Relaxed structures from a DFT study of these cases:
- rutile TiO2 with 1 Mg for Ti and 2 F for O in 16 formula units; lowest arrangement found, stress-free
- anatase TiO2 with 1 Mg for Ti and 2 F for O in 16 formula units; lowest arrangement found, stress-free
- α-PbO2-type TiO2 with 1 Mg for Ti and 2 F for O in 16 formula units; lowest arrangement found, stress-free

They can include metastable forms, forms that only their symmetry keeps from distorting, and reference structures, such as a clean host or a free molecule. Many lattices were held, and may come from another functional. Learned potentials proposed many of the starting structures, and made any amorphous part.

A crystal, started in the rutile structure (2 F, 1 Mg, 30 O and 15 Ti atoms), loosely relaxed in PBEsol with the lattice free:
48
Lattice="4.6085 4.6047 5.9096 4.6073 4.6047 -5.9087 -4.5982 4.5944 -5.9096" pbc="T T T"
F 0.911 8.264 -10.383
F -1.398 7.78 -8.871
O 1.459 10.634 -8.868
Ti 2.264 6.998 -7.407
Ti 2.304 11.481 -7.446
Ti -2.395 6.782 -7.294
O 0.911 8.268 -7.325
Ti -0.064 9.101 -5.987
Ti 0.048 4.646 -5.918
O -3.206 5.958 -5.898
O 1.397 5.987 -5.914
O -1.421 7.76 -5.931
O 3.212 7.804 -5.919
O 1.406 10.583 -5.923
O 3.204 12.372 -5.891
O 3.689 5.506 -4.528
Ti 2.228 11.405 -4.537
O 0.91 3.681 -4.428
O -0.881 5.496 -4.429
Ti 2.408 6.85 -4.437
Ti -2.293 6.882 -4.377
O 0.912 8.282 -4.442
O 5.514 8.303 -4.434
O 3.698 10.093 -4.423
O -1.419 3.203 -2.965
Ti 0.066 4.628 -2.964
Mg 4.602 4.634 -2.967
O 1.421 5.985 -2.954
O -1.381 7.795 -2.961
O 3.22 7.782 -2.951
Ti 0.13 9.107 -2.996
Ti 4.636 9.224 -2.965
O 1.426 10.599 -2.961
O 6.002 10.615 -2.964
O 0.911 3.681 -1.482
O -0.885 5.494 -1.481
Ti 2.379 6.886 -1.451
O 0.894 8.302 -1.481
O 5.513 8.303 -1.477
O 3.701 10.099 -1.487
O 3.664 5.521 -1.375
Ti 9.042 9.232 -0.108
Ti 0.025 4.623 -0.009
O 1.386 6.006 0.021
O 3.193 7.811 0.021
O 3.72 5.483 1.489
Ti 2.438 6.802 1.48
O 3.692 5.49 4.408

A crystal, started in the rutile structure (MgTi15O30F2), loosely relaxed in PBEsol with the lattice free:
{"group": "Fmm2", "cell": {"a": 12.961, "b": 13.095, "c": 11.8}, "sites": [["F", "8c", 0, 0.0988, 0.1263], ["Mg", "4a", 0, 0, 0.9983], ["O", "8c", 0, 0.0969, 0.3741], ["O", "8c", 0, 0.0978, 0.6228], ["O", "8c", 0, 0.1011, 0.8659], ["O", "8d", 0.1495, 0, 0.2445], ["O", "8d", 0.1502, 0, 0.4972], ["O", "8d", 0.1522, 0, 0.7478], ["O", "8d", 0.1563, 0, 0.9978], ["O", "16e", 0.097, 0.2482, 0.9982], ["O", "16e", 0.0973, 0.2479, 0.2462], ["O", "16e", 0.2487, 0.1525, 0.6221], ["O", "16e", 0.2497, 0.1524, 0.3721], ["Ti", "4a", 0, 0, 0.2639], ["Ti", "4a", 0, 0, 0.5016], ["Ti", "4a", 0, 0, 0.7564], ["Ti", "8b", 0.25, 0.25, 0.0041], ["Ti", "8b", 0.25, 0.25, 0.2538], ["Ti", "8c", 0, 0.2394, 0.6242], ["Ti", "8c", 0, 0.2428, 0.874], ["Ti", "8d", 0.2472, 0, 0.8779], ["Ti", "8d", 0.2477, 0, 0.1251]]}

A crystal, started in the rutile structure (2 F, 1 Mg, 30 O and 15 Ti atoms), loosely relaxed in PBEsol with the lattice free:
48
Lattice="4.592 4.5986 5.9105 4.59 4.5971 -5.9078 -4.6129 4.618 -5.9094" pbc="T T T"
O 0.871 8.3 -10.282
Ti 2.25 7.105 -7.384
O 0.86 8.325 -7.348
O 1.377 5.985 -5.915
O 3.159 7.777 -5.878
Ti 4.57 9.284 -5.837
Ti 2.221 6.747 -4.529
O 0.878 3.693 -4.397
O -0.942 5.509 -4.401
O 3.689 5.481 -4.403
O 0.892 8.292 -4.404
O 5.449 8.277 -4.365
O 3.64 10.084 -4.364
O 1.355 5.99 -3.02
F 3.186 7.809 -2.964
Ti 0.082 9.085 -2.992
O -1.413 3.199 -2.915
O 3.174 3.191 -2.912
Ti 4.5 4.643 -2.9
Ti 0.016 4.714 -2.918
O 5.975 5.989 -2.908
Ti 4.642 9.326 -2.904
O 5.976 10.606 -2.883
Ti 2.208 2.343 -1.444
O 0.885 3.722 -1.435
O -0.918 5.518 -1.431
O 3.696 5.468 -1.438
Mg 2.229 6.891 -1.442
Ti 6.84 6.931 -1.445
O 5.437 8.279 -1.443
O 0.816 8.362 -1.439
O 3.64 10.077 -1.444
O 1.362 1.398 0.034
O 3.174 3.193 0.042
Ti 4.51 4.641 0.008
O 5.969 5.993 0.04
O 7.767 7.8 0.04
Ti 4.443 9.155 0.027
O 3.178 7.806 0.12
Ti 0.077 9.086 0.113
O 1.336 5.966 0.163
Ti 2.23 2.317 1.514
O 3.698 5.467 1.533
Ti 2.344 6.848 1.479
Ti 6.801 6.936 1.51
O 3.178 3.202 2.999
O 5.951 5.999 3.005
F 3.648 5.518 4.467

A crystal, started in the rutile structure (2 F, 1 Mg, 30 O and 15 Ti atoms), loosely relaxed in PBEsol with the lattice free:
48
Lattice="4.5987 4.5924 5.9093 4.5947 4.597 -5.9098 -4.6164 4.6147 -5.9128" pbc="T T T"
O 0.925 8.28 -10.388
Ti 0.106 9.111 -9.005
O -1.376 7.801 -8.875
O 1.409 10.589 -8.87
Ti 2.39 7.023 -7.524
O 0.899 8.298 -7.394
F 1.406 5.976 -5.959
O 3.228 7.803 -6.015
Ti 4.549 4.685 -5.924
O -3.19 6.01 -5.926
O -1.396 7.823 -5.921
Ti 4.503 9.144 -5.93
O 1.397 10.598 -5.924
O 3.206 12.392 -5.919
Ti 0.118 9.102 -5.846
O -0.858 5.517 -4.454
O 0.938 3.714 -4.449
O 3.779 5.432 -4.423
Mg 2.367 6.889 -4.436
O 0.885 8.32 -4.429
O 5.504 8.278 -4.44
O 3.699 10.079 -4.44
O -1.378 3.209 -2.998
Ti 0.077 4.707 -2.985
O -1.4 7.812 -2.971
O 1.402 10.605 -2.966
O 6.03 10.602 -2.977
O 1.42 5.973 -2.881
Ti 4.542 9.174 -2.936
O 3.26 7.819 -2.842
Ti 2.294 2.36 -1.499
O 0.926 3.688 -1.494
O -0.886 5.508 -1.492
F 3.719 5.494 -1.485
Ti 6.902 6.917 -1.505
Ti 2.187 7.011 -1.539
O 0.883 8.321 -1.494
O 5.54 8.307 -1.466
O 3.734 10.111 -1.462
O 1.425 5.978 -0.03
O 3.212 7.772 -0.003
Ti 4.492 9.108 -0.008
Ti 2.271 6.737 1.412
Ti 6.904 6.914 1.445
Ti 2.277 2.344 1.455
O 3.732 5.477 1.453
Ti 4.611 4.628 2.935
O 3.7 5.495 4.416

A crystal, started in the rutile structure (2 F, 1 Mg, 30 O and 15 Ti atoms), loosely relaxed in PBEsol with the lattice free:
48
Lattice="4.6046 4.6061 5.9122 4.6048 4.6042 -5.911 -4.6024 4.6021 -5.9108" pbc="T T T"
F 0.903 8.312 -10.347
O 0.901 8.327 -7.485
Ti 2.165 7.015 -7.41
Ti 4.466 4.714 -6.007
Ti -0.002 4.604 -5.883
O 1.379 6.032 -5.904
O 3.18 7.828 -5.904
Mg -0.015 9.186 -5.898
Ti 4.548 9.18 -5.882
O 0.907 3.71 -4.435
O -0.907 5.508 -4.426
O 3.709 5.502 -4.435
Ti 2.248 6.92 -4.411
O 5.49 8.317 -4.43
O 3.692 10.131 -4.433
O 0.942 8.286 -4.34
O -1.411 3.222 -2.957
Ti 0.138 9.244 -2.998
O 5.993 10.626 -2.954
O 3.212 3.233 -2.944
Ti -0.006 4.614 -2.924
O 1.387 6.007 -2.941
O 6.013 6.042 -2.938
O 3.207 7.827 -2.948
Ti 4.554 9.172 -2.931
Ti 4.555 4.789 -2.843
Ti 6.989 7.008 -1.573
O 0.883 3.708 -1.47
O -0.914 5.525 -1.465
O 3.664 5.579 -1.53
O 0.882 8.338 -1.452
O 5.509 8.315 -1.46
O 3.693 10.114 -1.47
Ti 2.304 2.313 -1.41
Ti 2.245 6.933 -1.4
O 1.379 1.393 0.01
O 3.144 3.161 0.006
O 1.401 6.018 0.016
F 6.01 6.027 0.009
O 3.193 7.815 0.017
O 7.797 7.813 0.007
Ti 2.297 2.306 1.435
Ti 2.417 6.775 1.523
O 3.703 5.522 1.568
Ti 7.005 7.019 1.575
O 6.028 6.04 2.942
O 3.205 3.217 2.951
O 3.69 5.527 4.434

A crystal, started in the rutile structure (MgTi15O30F2), relaxed in PBEsol with the lattice free:
{"group": "Cm", "cell": {"a": 11.781, "b": 12.962, "c": 8.806, "beta": 131.91}, "sites": [["F", "2a", 0.3456, 0.5, 0.2011], ["F", "2a", 0.404, 0.5, 0.7984], ["Mg", "2a", 0.3748, 0.5, 0.9997], ["O", "2a", 0.0961, 0.5, 0.1915], ["O", "2a", 0.1042, 0, 0.1982], ["O", "2a", 0.1454, 0.5, 0.8012], ["O", "2a", 0.1536, 0, 0.8078], ["O", "2a", 0.3494, 0, 0.1966], ["O", "2a", 0.4002, 0, 0.8025], ["O", "4b", 0.0973, 0.2495, 0.6947], ["O", "4b", 0.1218, 0.0969, 0.4966], ["O", "4b", 0.1229, 0.151, 0.9983], ["O", "4b", 0.127, 0.3491, 0.0011], ["O", "4b", 0.1275, 0.4031, 0.5025], ["O", "4b", 0.1523, 0.2504, 0.3046], ["O", "4b", 0.3471, 0.2489, 0.6944], ["O", "4b", 0.3747, 0.0976, 0.4996], ["O", "4b", 0.3748, 0.403, 0.4998], ["O", "4b", 0.3748, 0.3435, 0.9997], ["O", "4b", 0.3749, 0.1501, 0.9996], ["O", "4b", 0.4026, 0.2489, 0.305], ["Ti", "2a", 0.0101, 0, 0.525], ["Ti", "2a", 0.0108, 0.5, 0.5195], ["Ti", "2a", 0.1078, 0.5, 0.9752], ["Ti", "2a", 0.1417, 0, 0.0242], ["Ti", "2a", 0.2379, 0, 0.4801], ["Ti", "2a", 0.2383, 0.5, 0.4742], ["Ti", "2a", 0.3746, 0, 0.9996], ["Ti", "4b", 0.1199, 0.25, 0.4995], ["Ti", "4b", 0.2502, 0.2527, 0.9993], ["Ti", "4b", 0.3699, 0.2474, 0.4993], ["Ti", "4b", 0.4975, 0.2527, 0.9994]]}

A crystal, started in the rutile structure (MgTi15O30F2), relaxed in r2SCAN+rVV10 with the lattice free:
{"group": "C2/m", "cell": {"a": 11.819, "b": 12.939, "c": 8.805, "beta": 132.08}, "sites": [["F", "4i", 0.0286, 0, 0.2989], ["Mg", "2c", 0, 0, 0.5], ["O", "4g", 0, 0.097, 0], ["O", "4g", 0, 0.4024, 0], ["O", "4h", 0, 0.156, 0.5], ["O", "4h", 0, 0.3498, 0.5], ["O", "4i", 0.0253, 0.5, 0.3025], ["O", "4i", 0.2214, 0.5, 0.6921], ["O", "4i", 0.2287, 0, 0.6982], ["O", "8j", 0.0277, 0.2512, 0.8053], ["O", "8j", 0.2224, 0.2496, 0.1949], ["O", "8j", 0.2469, 0.097, 0.997], ["O", "8j", 0.2477, 0.1508, 0.4982], ["Ti", "2d", 0, 0.5, 0.5], ["Ti", "4e", 0.25, 0.25, 0], ["Ti", "4g", 0, 0.2524, 0], ["Ti", "4i", 0.1358, 0, 0.025], ["Ti", "4i", 0.136, 0.5, 0.019], ["Ti", "4i", 0.2333, 0.5, 0.4751], ["Ti", "8j", 0.1235, 0.247, 0.4999]]}

A crystal, started in the rutile structure (MgTi15O30F2), relaxed in LDA with the lattice free:
{"group": "C2/m", "cell": {"a": 11.697, "b": 12.848, "c": 8.727, "beta": 132.01}, "sites": [["F", "4i", 0.0289, 0, 0.2982], ["Mg", "2c", 0, 0, 0.5], ["O", "4g", 0, 0.0973, 0], ["O", "4g", 0, 0.4022, 0], ["O", "4h", 0, 0.1558, 0.5], ["O", "4h", 0, 0.3498, 0.5], ["O", "4i", 0.0246, 0.5, 0.3016], ["O", "4i", 0.2216, 0.5, 0.6922], ["O", "4i", 0.229, 0, 0.6983], ["O", "8j", 0.0276, 0.2513, 0.805], ["O", "8j", 0.2226, 0.2496, 0.1954], ["O", "8j", 0.2467, 0.0972, 0.9967], ["O", "8j", 0.2479, 0.1507, 0.498], ["Ti", "2d", 0, 0.5, 0.5], ["Ti", "4e", 0.25, 0.25, 0], ["Ti", "4g", 0, 0.2523, 0], ["Ti", "4i", 0.1353, 0, 0.0238], ["Ti", "4i", 0.1356, 0.5, 0.0183], ["Ti", "4i", 0.2336, 0.5, 0.4762], ["Ti", "8j", 0.1237, 0.2472, 0.5001]]}

A crystal, started in the columbite structure (2 F, 1 Mg, 30 O and 15 Ti atoms), loosely relaxed in PBEsol with the lattice free:
48
Lattice="4.5522 5.5178 -0.0021 4.529 -5.4985 0.0062 -0.0044 0.0074 -9.8122" pbc="T T T"
O 3.303 -3.422 -9.392
O 3.503 -0.633 -9.417
O 8.036 -0.635 -9.404
O 3.294 2.121 -9.409
Ti 4.637 -4.549 -8.667
Ti 6.74 -1.771 -8.692
Ti 2.241 -1.758 -8.569
Ti 4.502 0.979 -8.585
O 5.767 -3.391 -7.752
O 5.585 -0.65 -7.761
O 1.051 -0.609 -7.843
O 5.755 2.128 -7.738
O 3.506 0.672 -6.955
F 8.015 0.695 -6.962
F 3.306 3.41 -7.009
O 3.297 -2.086 -6.95
Ti 4.531 -0.942 -6.143
Ti 2.205 1.749 -6.076
Ti 6.666 1.997 -6.054
Mg 4.56 4.648 -6.115
O 5.793 -2.088 -5.341
O 1.057 0.673 -5.256
O 5.577 0.652 -5.308
O 5.807 3.362 -5.227
O 3.314 -3.404 -4.492
O 3.503 -0.653 -4.512
O 3.32 2.121 -4.526
O 8 -0.595 -4.409
Ti 2.29 -1.783 -3.651
Ti 6.827 -1.753 -3.724
Ti 4.586 0.986 -3.694
Ti 4.475 -4.564 -3.649
O 5.562 -0.644 -2.854
O 5.758 -3.417 -2.835
O 1.039 -0.67 -2.823
O 5.784 2.091 -2.824
O 3.509 0.651 -2.068
O 3.31 3.397 -2.055
O 3.312 -2.104 -2.032
O 8.053 0.664 -2.008
Ti 4.5 -0.911 -1.257
Ti 2.283 1.824 -1.312
Ti 6.819 1.801 -1.166
Ti 4.542 4.527 -1.24
O 5.758 -2.082 -0.412
O 1.054 0.67 -0.423
O 5.575 0.664 -0.382
O 5.785 3.417 -0.398

A crystal, started in the columbite structure (2 F, 1 Mg, 30 O and 15 Ti atoms), loosely relaxed in PBEsol with the lattice free:
48
Lattice="4.524 5.4925 -0.0072 4.5682 -5.5291 -0.0023 0.0103 0.0043 -9.793" pbc="T T T"
F 3.377 -3.433 -9.365
O 3.481 -0.715 -9.384
O 8.051 -0.67 -9.421
O 3.297 2.082 -9.402
Ti 6.812 -1.8 -8.604
Ti 4.6 0.91 -8.63
Ti 4.671 -4.672 -8.497
Ti 2.262 -1.779 -8.491
O 5.8 -3.441 -7.756
O 5.813 2.073 -7.771
O 5.591 -0.691 -7.74
O 1.046 -0.631 -7.712
O 3.334 -2.128 -6.958
O 8.054 0.612 -6.96
O 3.305 3.39 -6.966
O 3.502 0.631 -6.945
Ti 4.566 -0.98 -6.083
Ti 2.37 1.801 -6.142
Ti 6.829 1.757 -6.126
Ti 4.506 4.489 -6.046
O 5.798 -2.113 -5.288
O 5.586 0.628 -5.316
O 1.042 0.651 -5.305
O 5.777 3.39 -5.34
O 3.342 -3.434 -4.506
O 3.502 -0.688 -4.521
O 8.067 -0.681 -4.483
O 3.303 2.096 -4.519
Ti 4.644 -4.555 -3.772
Ti 4.569 0.958 -3.662
Ti 2.294 -1.811 -3.62
Ti 6.799 -1.831 -3.644
O 5.726 2.125 -2.966
O 5.797 -3.425 -2.858
O 5.604 -0.65 -2.848
O 1.034 -0.635 -2.831
O 3.336 -2.075 -2.078
F 8.062 0.606 -2.093
O 3.495 0.657 -2.055
O 3.29 3.408 -2.042
Mg 6.759 1.835 -1.256
Ti 4.56 -0.964 -1.205
Ti 2.301 1.788 -1.21
Ti 4.605 4.477 -1.191
O 5.774 -2.149 -0.402
O 1.002 0.648 -0.399
O 5.507 0.56 -0.362
O 5.745 3.391 -0.337

A crystal, started in the columbite structure (2 F, 1 Mg, 30 O and 15 Ti atoms), loosely relaxed in PBEsol with the lattice free:
48
Lattice="4.5392 5.506 -0.0007 4.5503 -5.5152 0.0231 -0.0242 0.0213 -9.795" pbc="T T T"
O 3.259 -3.396 -9.359
O 3.445 -0.646 -9.449
O 8.023 -0.623 -9.367
O 3.203 2.179 -9.428
Ti 4.489 -4.542 -8.558
Ti 6.801 -1.817 -8.575
Ti 2.319 -1.736 -8.603
Mg 4.532 0.901 -8.625
O 5.753 -3.425 -7.7
O 1.024 -0.655 -7.744
O 5.563 -0.689 -7.699
F 5.758 2.129 -7.695
O 3.304 3.395 -6.962
O 3.294 -2.083 -6.948
F 3.443 0.663 -6.924
O 8.026 0.664 -6.92
Ti 4.594 -0.993 -6.123
Ti 2.132 1.897 -6.069
Ti 4.54 4.523 -6.141
Ti 6.875 1.806 -6.005
O 5.763 -2.128 -5.268
O 1.026 0.659 -5.299
O 5.553 0.654 -5.337
O 5.78 3.403 -5.306
O 3.322 -3.413 -4.481
O 8.039 -0.671 -4.493
O 3.493 -0.642 -4.525
O 3.296 2.11 -4.518
Ti 4.517 0.972 -3.688
Ti 4.59 -4.566 -3.573
Ti 2.29 -1.767 -3.649
Ti 6.871 -1.785 -3.595
O 5.573 -0.654 -2.892
O 5.77 2.107 -2.872
O 5.779 -3.398 -2.839
O 1.03 -0.634 -2.841
O 3.308 -2.073 -2.079
O 3.498 0.671 -2.081
O 8.054 0.65 -2.037
O 3.317 3.426 -2.05
Ti 4.576 -0.943 -1.253
Ti 2.31 1.803 -1.161
Ti 6.766 1.781 -1.226
Ti 4.561 4.559 -1.178
O 5.62 0.614 -0.518
O 5.751 -2.099 -0.397
O 1.017 0.64 -0.39
O 5.76 3.383 -0.382

A crystal, started in the columbite structure (MgTi15O30F2), loosely relaxed in PBEsol with the lattice free:
{"group": "C2", "cell": {"a": 9.087, "b": 11.012, "c": 9.824, "beta": 90.19}, "sites": [["F", "4c", 0.1156, 0.937, 0.0845], ["Mg", "2a", 0, 0.0795, 0], ["O", "4c", 0.113, 0.5593, 0.3346], ["O", "4c", 0.1131, 0.4409, 0.0846], ["O", "4c", 0.1135, 0.0595, 0.3357], ["O", "4c", 0.1139, 0.4411, 0.5858], ["O", "4c", 0.115, 0.94, 0.5805], ["O", "4c", 0.1152, 0.5596, 0.8346], ["O", "4c", 0.1173, 0.0552, 0.8255], ["O", "4c", 0.1336, 0.81, 0.8329], ["O", "4c", 0.1351, 0.3085, 0.8359], ["O", "4c", 0.1351, 0.6914, 0.5822], ["O", "4c", 0.1353, 0.8115, 0.3333], ["O", "4c", 0.1359, 0.6899, 0.0831], ["O", "4c", 0.136, 0.1916, 0.5846], ["O", "4c", 0.1361, 0.3104, 0.337], ["O", "4c", 0.1401, 0.1945, 0.0915], ["Ti", "2a", 0, 0.5853, 0], ["Ti", "2b", 0, 0.0904, 0.5], ["Ti", "2b", 0, 0.587, 0.5], ["Ti", "4c", 0.0026, 0.4125, 0.2512], ["Ti", "4c", 0.0114, 0.915, 0.7397], ["Ti", "4c", 0.2339, 0.3201, 0.0092], ["Ti", "4c", 0.2479, 0.3346, 0.5077], ["Ti", "4c", 0.2479, 0.6616, 0.7464], ["Ti", "4c", 0.2489, 0.1597, 0.7542]]}

A crystal, started in the columbite structure (MgTi15O30F2), relaxed in PBEsol with the lattice free:
{"group": "C2", "cell": {"a": 9.075, "b": 11.018, "c": 9.803, "beta": 90.13}, "sites": [["F", "4c", 0.1355, 0.8065, 0.4107], ["Mg", "2b", 0, 0.9214, 0.5], ["O", "4c", 0.1134, 0.5588, 0.9142], ["O", "4c", 0.1135, 0.441, 0.1656], ["O", "4c", 0.1139, 0.4387, 0.6659], ["O", "4c", 0.114, 0.0593, 0.9186], ["O", "4c", 0.1144, 0.5593, 0.4169], ["O", "4c", 0.1154, 0.9383, 0.1648], ["O", "4c", 0.1175, 0.0597, 0.4102], ["O", "4c", 0.118, 0.9436, 0.6752], ["O", "4c", 0.133, 0.6923, 0.6636], ["O", "4c", 0.134, 0.3095, 0.9172], ["O", "4c", 0.1345, 0.1884, 0.1649], ["O", "4c", 0.1362, 0.808, 0.9163], ["O", "4c", 0.1364, 0.1911, 0.6646], ["O", "4c", 0.138, 0.6904, 0.1665], ["O", "4c", 0.1386, 0.3089, 0.4188], ["Ti", "2a", 0, 0.4206, 0], ["Ti", "2a", 0, 0.9111, 0], ["Ti", "2b", 0, 0.4121, 0.5], ["Ti", "4c", 0.0061, 0.5881, 0.2526], ["Ti", "4c", 0.0066, 0.0853, 0.7511], ["Ti", "4c", 0.2423, 0.3367, 0.7606], ["Ti", "4c", 0.2434, 0.1585, 0.4933], ["Ti", "4c", 0.246, 0.8385, 0.748], ["Ti", "4c", 0.2481, 0.1618, 0.0066]]}

A crystal, started in the columbite structure (MgTi15O30F2), loosely relaxed in r2SCAN+rVV10 with the lattice free:
{"group": "C2", "cell": {"a": 9.067, "b": 11.016, "c": 9.81, "beta": 90.13}, "sites": [["F", "4c", 0.1348, 0.8066, 0.4111], ["Mg", "2b", 0, 0.9212, 0.5], ["O", "4c", 0.1139, 0.4414, 0.1654], ["O", "4c", 0.1139, 0.5584, 0.9141], ["O", "4c", 0.1144, 0.0588, 0.9181], ["O", "4c", 0.1145, 0.4393, 0.6656], ["O", "4c", 0.1147, 0.5591, 0.4165], ["O", "4c", 0.1157, 0.9387, 0.1647], ["O", "4c", 0.1177, 0.059, 0.4107], ["O", "4c", 0.1179, 0.9437, 0.6739], ["O", "4c", 0.1326, 0.6927, 0.6633], ["O", "4c", 0.1337, 0.3091, 0.9167], ["O", "4c", 0.1342, 0.1888, 0.1649], ["O", "4c", 0.1358, 0.8077, 0.916], ["O", "4c", 0.136, 0.1915, 0.6644], ["O", "4c", 0.1375, 0.691, 0.1663], ["O", "4c", 0.1384, 0.3086, 0.4186], ["Ti", "2a", 0, 0.42, 0], ["Ti", "2a", 0, 0.9109, 0], ["Ti", "2b", 0, 0.4121, 0.5], ["Ti", "4c", 0.0059, 0.5883, 0.2524], ["Ti", "4c", 0.0061, 0.0851, 0.7507], ["Ti", "4c", 0.2423, 0.3367, 0.7601], ["Ti", "4c", 0.2434, 0.1583, 0.4934], ["Ti", "4c", 0.2457, 0.8389, 0.7479], ["Ti", "4c", 0.2479, 0.1616, 0.0064]]}

A crystal, started in the columbite structure (MgTi15O30F2), loosely relaxed in LDA with the lattice free:
{"group": "C2", "cell": {"a": 9.001, "b": 10.907, "c": 9.728, "beta": 90.1}, "sites": [["F", "4c", 0.1352, 0.8063, 0.411], ["Mg", "2b", 0, 0.9211, 0.5], ["O", "4c", 0.1134, 0.5587, 0.9142], ["O", "4c", 0.1135, 0.4411, 0.1658], ["O", "4c", 0.1138, 0.0591, 0.9186], ["O", "4c", 0.1138, 0.4392, 0.6661], ["O", "4c", 0.1143, 0.5591, 0.4169], ["O", "4c", 0.1152, 0.9388, 0.1651], ["O", "4c", 0.1176, 0.059, 0.4103], ["O", "4c", 0.1177, 0.9437, 0.6745], ["O", "4c", 0.1329, 0.6926, 0.6634], ["O", "4c", 0.1341, 0.3092, 0.9174], ["O", "4c", 0.1346, 0.1889, 0.1654], ["O", "4c", 0.1362, 0.8079, 0.9163], ["O", "4c", 0.1368, 0.1917, 0.6646], ["O", "4c", 0.138, 0.6908, 0.1665], ["O", "4c", 0.1386, 0.3086, 0.4191], ["Ti", "2a", 0, 0.4207, 0], ["Ti", "2a", 0, 0.912, 0], ["Ti", "2b", 0, 0.4128, 0.5], ["Ti", "4c", 0.0054, 0.5874, 0.2523], ["Ti", "4c", 0.006, 0.0845, 0.7505], ["Ti", "4c", 0.2427, 0.3361, 0.7601], ["Ti", "4c", 0.2435, 0.1588, 0.4938], ["Ti", "4c", 0.2463, 0.8378, 0.7479], ["Ti", "4c", 0.248, 0.1625, 0.0061]]}
